Relaxed surfaces of NiCu3 (Pm-3m)

Miller indices refer to the conventional cell with roughly a = 3.6 Å. A slab's termination, or an adsorbate's site, needn't be the most stable one. Unless it was free, the lattice is the bulk crystal's, which may come from another functional.

A (111) slab with N added as an adsorbate (Cu12NNi4), relaxed in RPBE with the first 8 atoms held:
17
Lattice="5.1419 0 0 2.571 4.453 0 0 0 20.4375" pbc="T T F"
Cu 3.858 2.228 5.826
Cu 6.426 2.228 5.826
Cu 5.142 4.451 5.826
Ni 0 0 5.902
Cu 1.292 0.746 7.93
Cu 3.85 0.746 7.93
Cu 2.571 2.961 7.93
Ni 5.142 2.969 7.905
Ni 2.587 1.494 10.03
Cu 5.161 1.5 10.003
Cu 3.879 3.72 10.003
Cu 6.427 3.711 10.035
Ni 0.059 0.034 12.068
Cu 3.932 2.27 12.098
Cu 2.686 0.042 12.195
Cu 1.38 2.305 12.195
N 1.221 0.705 13.154

A (111) slab with N added as an adsorbate (Cu12NNi4), relaxed in RPBE with the first 8 atoms held:
17
Lattice="5.1419 0 0 2.571 4.453 0 0 0 20.4375" pbc="T T F"
Cu 3.858 2.228 5.826
Cu 6.426 2.228 5.826
Cu 5.142 4.451 5.826
Ni 0 0 5.902
Cu 1.292 0.746 7.93
Cu 3.85 0.746 7.93
Cu 2.571 2.961 7.93
Ni 5.142 2.969 7.905
Cu 5.142 1.49 9.989
Cu 3.864 3.699 10.005
Cu 6.42 3.699 10.005
Ni 2.571 1.506 10.073
Ni 2.571 4.383 12.054
Cu 5.142 4.438 12.103
Cu 1.314 2.235 12.204
Cu 3.828 2.235 12.204
N 5.142 1.275 13.126

A (111) slab with CH3 added as an adsorbate (CCu12H3Ni4), relaxed in RPBE with the first 8 atoms held:
20
Lattice="5.1419 0 0 2.571 4.453 0 0 0 20.4375" pbc="T T F"
Cu 3.858 2.228 5.826
Cu 6.426 2.228 5.826
Cu 5.142 4.451 5.826
Ni 0 0 5.902
Cu 1.292 0.746 7.93
Cu 3.85 0.746 7.93
Cu 2.571 2.961 7.93
Ni 5.142 2.969 7.905
Ni 2.571 1.484 10.022
Cu 5.142 1.479 10.031
Cu 3.852 3.714 10.031
Cu 6.432 3.714 10.031
Cu 2.57 0.007 12.098
Cu 1.292 2.224 12.098
Cu 3.851 2.223 12.098
Ni 0 0 12.282
C 0 0 14.253
H 5.62 0.917 14.625
H 3.126 3.58 14.625
H 6.68 4.409 14.625

A (111) slab with CH3 added as an adsorbate (CCu12H3Ni4), relaxed in RPBE with the first 8 atoms held:
20
Lattice="5.1419 0 0 2.571 4.453 0 0 0 20.4375" pbc="T T F"
Cu 3.858 2.228 5.826
Cu 6.426 2.228 5.826
Cu 5.142 4.451 5.826
Ni 0 0 5.902
Cu 1.292 0.746 7.93
Cu 3.85 0.746 7.93
Cu 2.571 2.961 7.93
Ni 5.142 2.969 7.905
Ni 2.571 1.525 10.039
Cu 5.142 1.5 10.006
Cu 3.853 3.724 10.026
Cu 6.431 3.724 10.026
Cu 2.571 0.042 12.053
Ni 5.142 0.079 12.141
Cu 3.863 2.263 12.131
Cu 6.421 2.263 12.131
C 5.142 1.291 13.837
H 5.142 0.217 14.151
H 4.256 1.75 14.308
H 6.028 1.75 14.308

A (111) slab with OH added as an adsorbate (Cu12HNi4O), relaxed in RPBE with the first 8 atoms held:
18
Lattice="5.1419 0 0 2.571 4.453 0 0 0 20.4375" pbc="T T F"
Cu 3.858 2.228 5.826
Cu 6.426 2.228 5.826
Cu 5.142 4.451 5.826
Ni 0 0 5.902
Cu 1.292 0.746 7.93
Cu 3.85 0.746 7.93
Cu 2.571 2.961 7.93
Ni 5.142 2.969 7.905
Cu 5.142 1.505 9.998
Cu 3.874 3.701 9.998
Cu 6.41 3.701 9.998
Ni 2.571 1.484 10.122
Ni 0 0 11.926
Cu 2.571 0.045 12.152
Cu 1.325 2.204 12.152
Cu 3.817 2.204 12.152
O 5.142 2.968 13.52
H 5.141 2.967 14.49

A (111) slab with OH added as an adsorbate (Cu12HNi4O), relaxed in RPBE with the first 8 atoms held:
18
Lattice="5.1419 0 0 2.571 4.453 0 0 0 20.4375" pbc="T T F"
Cu 3.858 2.228 5.826
Cu 6.426 2.228 5.826
Cu 5.142 4.451 5.826
Ni 0 0 5.902
Cu 1.292 0.746 7.93
Cu 3.85 0.746 7.93
Cu 2.571 2.961 7.93
Ni 5.142 2.969 7.905
Ni 2.579 1.489 10.018
Cu 5.166 1.494 10.006
Cu 3.877 3.727 10.006
Cu 6.439 3.718 10.073
Cu 3.859 2.228 12.014
Ni 0.012 0.007 12.114
Cu 6.454 2.279 12.155
Cu 5.201 4.45 12.155
O 1.169 0.674 13.54
H 0.886 0.509 14.454

A (111) slab with OH added as an adsorbate (Cu12HNi4O), relaxed in RPBE with the first 8 atoms held:
18
Lattice="5.1419 0 0 2.571 4.453 0 0 0 20.4375" pbc="T T F"
Cu 3.858 2.228 5.826
Cu 6.426 2.228 5.826
Cu 5.142 4.451 5.826
Ni 0 0 5.902
Cu 1.292 0.746 7.93
Cu 3.85 0.746 7.93
Cu 2.571 2.961 7.93
Ni 5.142 2.969 7.905
Ni 2.571 1.491 10.016
Cu 5.142 1.479 10.021
Cu 3.849 3.719 10.035
Cu 6.435 3.719 10.035
Cu 2.571 0.007 12.104
Cu 1.287 2.206 12.081
Cu 3.854 2.206 12.081
Ni 2.571 4.448 12.234
O 2.571 4.232 14.046
H 5.142 0.63 14.521
